Relaxed surfaces of KTi3N4 (R-3m)

Miller indices refer to the conventional cell with roughly a = 3.0 Å, c = 34.0 Å. A slab's termination, or an adsorbate's site, needn't be the most stable one. Unless it was free, the lattice is the bulk crystal's, which may come from another functional.

A (01-18) slab (5 K, 20 N and 15 Ti atoms), relaxed in r2SCAN:
40
Lattice="3.0275 0 0 0 13.2246 0 0 0 25.2189" pbc="T T F"
K 1.514 6.428 7.562
N 0 3.928 7.753
Ti 1.514 2.833 8.088
N 0 1.079 8.177
N 0 11.493 8.333
Ti 1.514 12.954 8.392
N 0 8.687 8.451
Ti 1.514 9.948 8.536
N 1.514 2.694 10.05
K 0 4.998 10.243
Ti 0 1.459 10.321
N 1.514 13.048 10.341
Ti 0 8.395 10.48
N 1.514 10.038 10.493
Ti 0 11.529 10.494
N 1.514 7.176 10.679
N 0 1.266 12.293
Ti 1.514 0.009 12.522
K 1.514 3.521 12.609
N 0 8.622 12.642
Ti 1.514 10.134 12.609
N 0 11.646 12.577
Ti 1.514 7.034 12.697
N 0 5.777 12.926
N 1.514 13.092 14.54
Ti 0 8.739 14.725
N 1.514 10.229 14.726
Ti 0 11.873 14.739
Ti 0 5.584 14.898
N 1.514 7.22 14.878
K 0 2.045 14.976
N 1.514 4.348 15.169
Ti 1.514 10.32 16.683
Ti 1.514 7.314 16.827
N 0 11.581 16.768
N 0 8.775 16.885
N 0 5.964 17.042
Ti 1.514 4.21 17.131
N 0 3.115 17.466
K 1.514 0.615 17.657

A (0001) slab (2 K, 8 N and 6 Ti atoms), relaxed in r2SCAN:
16
Lattice="3.0275 0 0 0 5.2438 0 0 0 26.7853" pbc="T T F"
K 0 5.216 7.888
N 1.514 0.861 9.906
N 0 3.514 9.937
Ti 0 1.769 10.779
Ti 1.514 4.364 10.841
N 0 0.003 12.208
N 1.514 2.617 12.191
Ti 1.514 0.874 13.393
Ti 0 3.496 13.393
N 0 1.745 14.578
N 1.514 4.374 14.594
Ti 1.514 2.628 15.944
Ti 0 5.223 16.006
N 0 3.478 16.848
N 1.514 0.887 16.879
K 0 1.776 18.897

A (0 1 -1 11) slab (12 K, 48 N and 36 Ti atoms), relaxed in r2SCAN:
96
Lattice="6.055 0 0 1.5137 14.7793 0 0 0 27.5084" pbc="T T F"
K 6.054 0.807 7.15
N 1.505 2.374 8.482
N 4.55 2.374 8.479
Ti 3.024 3.56 8.71
N 1.512 5.143 8.735
N 4.544 5.141 8.745
Ti 6.055 3.675 8.775
Ti 3.029 6.538 9.035
Ti 6.058 6.605 9.028
N 1.505 7.938 9.018
N 4.549 7.938 9.012
N 1.515 10.794 9.018
N 4.538 10.79 9.028
Ti 3.027 9.65 9.197
Ti 6.054 9.652 9.203
K 3.049 13.141 9.318
K 6.033 13.152 9.328
N 3.027 0.488 10.41
N 6.054 0.485 10.362
Ti 1.514 1.702 10.359
Ti 4.538 1.715 10.357
N 3.028 3.36 10.667
N 6.055 3.368 10.693
Ti 1.524 4.853 10.892
Ti 4.532 4.86 10.888
N 3.028 6.372 10.983
N 6.054 6.366 10.97
N 3.027 9.238 11.112
N 6.055 9.24 11.119
Ti 1.518 7.97 11.208
Ti 4.539 7.967 11.21
K 1.51 11.474 11.669
K 4.544 11.463 11.68
Ti 3.033 0.026 12.376
Ti 6.044 0.038 12.391
N 3.025 13.575 12.394
N 6.056 13.584 12.377
N 1.516 1.674 12.6
N 4.541 1.658 12.618
Ti 6.057 3.159 12.73
Ti 3.019 3.096 12.767
N 1.513 4.612 12.98
N 4.54 4.609 12.971
Ti 3.03 6.167 13.11
N 1.504 7.485 13.123
N 4.55 7.484 13.121
Ti 6.06 6.227 13.171
K 3.026 9.651 13.757
K 6.057 9.674 13.751
Ti 3.023 13.099 14.338
N 1.523 11.841 14.385
N 4.532 11.841 14.387
Ti 6.053 13.159 14.398
N 1.514 14.714 14.528
N 4.542 14.717 14.538
Ti 4.55 1.45 14.741
Ti 1.512 1.387 14.778
N 3.028 2.888 14.891
N 6.053 2.872 14.908
Ti 1.524 4.508 15.117
Ti 4.536 4.521 15.132
N 3.026 5.741 15.131
N 6.057 5.751 15.114
K 1.518 7.852 15.84
K 4.538 7.862 15.828
Ti 1.51 11.356 16.3
Ti 4.544 11.359 16.299
N 3.027 10.086 16.389
N 6.056 10.088 16.396
N 3.028 12.96 16.538
N 6.055 12.954 16.525
Ti 1.504 14.473 16.616
Ti 4.55 14.466 16.62
N 1.514 1.179 16.816
N 4.54 1.187 16.842
Ti 6.055 2.844 17.149
N 1.514 4.062 17.146
N 4.542 4.059 17.099
Ti 3.031 2.831 17.151
K 3.049 6.174 18.18
K 6.034 6.185 18.19
Ti 3.028 9.673 18.305
Ti 6.056 9.676 18.311
N 1.513 8.532 18.49
N 4.544 8.536 18.48
N 1.523 11.388 18.491
N 4.533 11.388 18.497
Ti 3.025 12.721 18.481
Ti 6.054 12.788 18.473
Ti 1.514 0.871 18.734
Ti 4.545 0.986 18.798
N 1.515 14.182 18.773
N 4.539 14.185 18.764
N 3.019 2.172 19.029
N 6.064 2.172 19.026
K 1.515 3.739 20.358

A (01-15) slab (5 K, 20 N and 15 Ti atoms), relaxed in r2SCAN with the first 15 atoms held:
40
Lattice="3.0275 0 0 1.5137 12.0458 0 0 0 27.7307" pbc="T T F"
N 3.027 0.303 11.777
Ti 3.027 10.778 12.103
K 3.027 7.29 12.621
N 1.514 9.582 12.575
N 1.514 4.998 12.667
Ti 3.027 3.803 13.139
N 1.514 2.231 13.465
Ti 3.027 0.792 13.842
N 3.027 11.398 14.22
Ti 1.514 9.827 14.546
N 3.027 8.631 15.018
N 3.027 4.047 15.11
K 1.514 6.339 15.064
Ti 1.514 2.851 15.582
N 3.027 1.28 15.908
N 1.514 6.501 7.617
Ti 3.027 5.614 8.176
N 1.514 3.952 8.709
Ti 3.027 2.735 9.164
N 1.514 1.276 9.396
K 1.514 8.438 9.397
Ti 1.514 11.873 9.874
N 3.027 10.651 10.085
N 3.027 5.983 10.197
Ti 1.514 4.888 10.676
N 3.027 3.179 11.052
Ti 1.514 1.744 11.49
Ti 3.027 11.881 16.208
N 1.514 10.417 16.654
Ti 3.027 8.812 16.973
N 1.514 7.647 17.539
N 1.514 2.993 17.617
Ti 3.027 1.76 17.81
K 3.027 5.231 18.055
N 1.514 0.3 18.319
Ti 1.514 10.929 18.532
N 3.027 9.643 19.005
Ti 1.514 8.061 19.449
N 3.027 7.157 20.209
K 1.514 5.983 21.993
